Relaxed surfaces of Fe3B4 (Immm)

Miller indices refer to the conventional cell with roughly a = 3.0 Å, b = 12.7 Å, c = 3.0 Å. A slab's termination, or an adsorbate's site, needn't be the most stable one. Unless it was free, the lattice is the bulk crystal's, which may come from another functional.

A (121) slab (48 B and 36 Fe atoms), relaxed in r2SCAN:
84
Lattice="4.1358 0 0 -0.0443 13.3236 0 0 0 24.7779" pbc="T T F"
B 0.004 2.392 7.09
B -0.018 9.054 7.09
Fe 2.114 2.863 7.224
Fe 2.091 9.525 7.224
B 1.044 6.133 7.269
B 1.021 12.794 7.269
B 1.047 1.107 7.477
B 1.024 7.769 7.477
Fe 3.149 0.316 7.594
Fe 3.127 6.978 7.594
Fe 0.07 4.399 7.739
B 2.138 4.925 7.706
Fe 0.048 11.061 7.739
B 2.116 11.586 7.706
B 2.067 1.704 8.977
B 2.045 8.366 8.977
B 3.097 5.516 9.14
B 3.075 12.178 9.14
Fe 0.035 2.193 9.187
Fe 0.012 8.855 9.187
Fe 1.019 6.334 9.512
Fe 0.997 12.996 9.512
B 3.115 0.477 9.736
Fe 2.064 3.804 9.684
B 3.093 7.139 9.736
Fe 2.042 10.466 9.684
B 0.001 4.247 9.839
B -0.021 10.908 9.839
B 0.01 1.113 11.016
B -0.012 7.775 11.017
Fe 2.078 1.576 11.144
B 1.043 4.882 11.137
Fe 2.056 8.238 11.144
B 1.021 11.544 11.137
Fe 3.106 5.691 11.421
Fe 3.084 12.353 11.421
Fe 0.017 3.16 11.653
B 1.044 6.512 11.689
Fe -0.005 9.822 11.653
B 1.022 13.174 11.689
B 2.089 3.609 11.804
B 2.066 10.271 11.804
B 2.114 0.485 12.974
B 2.091 7.147 12.974
Fe 0.05 0.934 13.125
B 3.136 4.245 13.089
Fe 0.027 7.596 13.125
B 3.114 10.906 13.089
Fe 1.074 5.065 13.357
Fe 1.052 11.727 13.357
Fe 2.124 2.519 13.633
B 3.137 5.875 13.641
Fe 2.102 9.18 13.633
B 3.115 12.536 13.641
B 0.056 2.982 13.761
B 0.034 9.644 13.761
B 0.043 6.51 14.939
B 0.021 13.172 14.939
B 1.087 3.618 15.042
B 1.065 10.28 15.042
Fe 2.138 0.29 15.094
Fe 2.116 6.952 15.094
Fe 3.161 4.422 15.266
Fe 3.139 11.084 15.266
Fe 0.032 1.901 15.591
B 1.083 5.241 15.638
Fe 0.01 8.563 15.591
B 1.061 11.903 15.638
B 2.135 2.39 15.801
B 2.113 9.052 15.801
Fe 4.11 6.357 17.039
Fe 4.087 13.019 17.039
B 2.042 5.832 17.072
B 2.02 12.494 17.072
Fe 1.053 3.779 17.184
Fe 1.031 10.44 17.184
B 3.156 2.988 17.301
B 3.133 9.649 17.301
B 3.137 4.624 17.509
B 3.114 11.286 17.509
Fe 2.089 1.231 17.554
Fe 2.066 7.893 17.554
B 0.062 1.702 17.688
B 0.04 8.364 17.688

A (101) slab (40 B and 30 Fe atoms), relaxed in r2SCAN:
70
Lattice="4.1358 0 0 0 12.6656 0 0 0 24.4788" pbc="T T F"
B 0.021 8.205 7.117
Fe 2.127 8.715 7.14
Fe 0.059 10.283 7.14
B 2.088 10.793 7.117
B 1.076 7.112 7.875
B 3.144 11.886 7.875
B 3.169 0.842 8.153
B 1.101 5.49 8.153
Fe 3.182 6.398 8.207
Fe 1.115 12.6 8.207
B 0.121 1.874 8.932
B 2.189 4.459 8.932
Fe 2.192 2.335 9.124
Fe 0.124 3.997 9.124
B 2.086 8.134 9.135
B 0.019 10.865 9.135
Fe 0.047 8.665 9.198
Fe 2.114 10.333 9.198
B 1.075 0.854 10.122
B 3.143 5.479 10.122
Fe 1.067 6.369 10.227
B 3.135 7.203 10.222
B 1.067 11.795 10.222
Fe 3.135 12.629 10.227
Fe 0.045 2.321 11.139
Fe 2.113 4.012 11.139
B 2.112 1.854 11.172
B 0.045 4.479 11.172
B 0.025 8.188 11.264
Fe 2.091 8.669 11.251
Fe 0.023 10.329 11.251
B 2.093 10.81 11.264
Fe 1.089 0 12.239
B 3.163 0.856 12.204
B 1.095 5.477 12.204
Fe 3.157 6.333 12.239
B 1.084 7.189 12.274
B 3.152 11.809 12.274
B 0.085 1.856 13.214
Fe 2.156 2.336 13.228
Fe 0.088 3.996 13.228
B 2.153 4.477 13.214
B 2.134 8.186 13.307
Fe 0.066 8.654 13.34
Fe 2.134 10.345 13.34
B 0.066 10.812 13.307
Fe 3.18 0.037 14.251
B 1.112 0.87 14.257
B 3.18 5.463 14.257
Fe 1.112 6.296 14.251
B 3.172 7.187 14.357
B 1.104 11.812 14.357
B 2.16 1.801 15.344
Fe 0.064 2.332 15.28
Fe 2.132 4.001 15.28
B 0.092 4.532 15.344
Fe 2.054 8.668 15.355
Fe 4.122 10.33 15.355
B 4.125 8.207 15.547
B 2.057 10.792 15.547
Fe 1.064 0.065 16.272
Fe 3.132 6.268 16.272
B 1.077 7.175 16.326
B 3.145 11.823 16.326
B 3.171 0.78 16.604
B 1.103 5.553 16.604
Fe 2.119 2.383 17.339
Fe 0.052 3.95 17.339
B 0.09 1.872 17.361
B 2.158 4.461 17.361
